Relaxed structures: Fm-3m Li2S(110) on Fm-3m ThO2(110)

1 cell of Li2S(110) on 1 of ThO2(110), with [1-10] along [1-10]; the film is strained by −1.2% and −1.2% in the plane and +0.6% along its normal. The learned potential PET-MAD placed the film on the substrate, for up to three pairs of terminations. DFT then relaxed up to 6 Å on each side of the interface, with the rest of the substrate held and the rest of the film rigid, and the same atoms of each slab alone.

The interface (18 Li, 20 O, 9 S and 10 Th atoms), relaxed in r2SCAN+rVV10:
57
Lattice="3.9524 0 0 0 5.5896 0 0 0 50.4" pbc="T T F"
O 0 1.472 7.093
O 0 4.104 7.096
Th 1.982 2.789 7.199
Th 0.002 5.585 8.87
O 1.979 1.411 8.995
O 1.977 4.168 8.996
O 3.951 1.395 10.97
Th 1.978 2.793 10.989
O 3.952 4.188 10.968
Th 0 0 12.939
O 1.976 1.397 12.939
O 1.976 4.192 12.939
O 0 1.397 14.915
Th 1.976 2.795 14.915
O 0 4.192 14.915
Th 0 0 16.892
O 1.976 1.397 16.892
O 1.976 4.192 16.892
O 0 1.397 18.868
Th 1.976 2.795 18.868
O 0 4.192 18.868
O 1.976 1.394 20.837
O 1.976 4.189 20.843
Th 0 5.582 20.825
O 0 1.371 22.79
O 0 4.167 22.827
Th 1.976 2.762 22.853
O 1.976 1.272 24.637
Th 0 5.561 24.697
O 1.976 4.142 24.932
Li 1.976 2.516 26.142
S 3.952 1.223 27.275
Li 1.975 0.021 27.641
Li 3.951 2.671 29.223
S 1.975 4.073 29.339
Li 3.951 5.422 29.439
S 3.951 1.295 31.335
Li 1.975 2.696 31.328
Li 1.974 5.477 31.361
Li 3.951 2.681 33.361
S 1.974 4.081 33.361
Li 3.95 5.481 33.361
S 3.951 1.286 35.374
Li 1.974 2.687 35.374
Li 1.975 5.476 35.374
Li 3.951 2.681 37.387
S 1.974 4.081 37.387
Li 3.95 5.481 37.387
S 3.952 1.286 39.371
Li 1.975 2.686 39.387
Li 1.975 5.477 39.389
Li 0 2.662 41.387
S 1.975 4.082 41.426
Li 3.95 5.501 41.388
Li 1.977 0.024 43.309
Li 1.976 2.547 43.305
S 0.002 1.286 43.376

The strained slab of Fm-3m Li2S(110) alone (18 Li and 9 S atoms), relaxed in r2SCAN+rVV10:
27
Lattice="3.9524 0 0 0 5.5896 0 0 0 30.24" pbc="T T F"
S 0 1.249 7.118
Li 1.974 2.509 7.189
Li 1.975 5.576 7.184
Li 3.951 2.625 9.107
S 1.974 4.044 9.069
Li 3.949 5.464 9.107
S 3.95 1.249 11.123
Li 1.972 2.649 11.106
Li 1.973 5.438 11.105
Li 3.949 2.643 13.107
S 1.972 4.043 13.107
Li 3.948 5.443 13.107
S 3.948 1.248 15.12
Li 1.972 2.649 15.12
Li 1.973 5.438 15.12
Li 3.949 2.643 17.133
S 1.972 4.043 17.133
Li 3.948 5.443 17.133
S 3.949 1.249 19.117
Li 1.973 2.648 19.133
Li 1.973 5.439 19.134
Li 3.95 2.624 21.133
Li 3.947 5.463 21.134
S 1.973 4.044 21.172
S 3.952 1.249 23.122
Li 1.974 2.509 23.051
Li 1.975 5.576 23.055
